Relaxed point defects in Ni4SiGe (P-6)

Each is one defect in a periodic cell, named by the atoms that it adds and removes. Nearby atoms may have rearranged, and its site needn't be the most stable one. Unless it was free, the lattice is the bulk crystal's, which may come from another functional.

One interstitial C atom (CGe3Ni12Si3), relaxed in r2SCAN with the lattice free:
19
Lattice="-0.0521 -0.0054 -6.629 -2.9995 -5.2475 -0.0331 -6.0993 0.0575 -0.056" pbc="T T T"
Ge -6.078 -3.551 -6.527
Ni -2.019 -3.126 -5.08
Ni -4.893 -2.014 -5.109
Ni -2.414 -0.213 -5.077
Si -0.049 -0.01 -5.024
Ge -6.065 -3.518 -3.614
Ni -4.591 -0.005 -3.452
Ni -3.785 -3.978 -3.361
Ge -3.14 -1.781 -3.373
Ni -6.895 -1.349 -3.38
Ni -5.466 -4.931 -1.759
Ni -7.655 -3.282 -1.745
Ni -4.958 -2.146 -1.712
Si -6.034 0.009 -1.743
C -1.821 -1.461 -1.642
Si -3.042 -1.76 -0.153
Ni -3.726 -3.912 -0.129
Ni -6.82 -1.363 -0.076
Ni -4.515 -0.056 -0.077
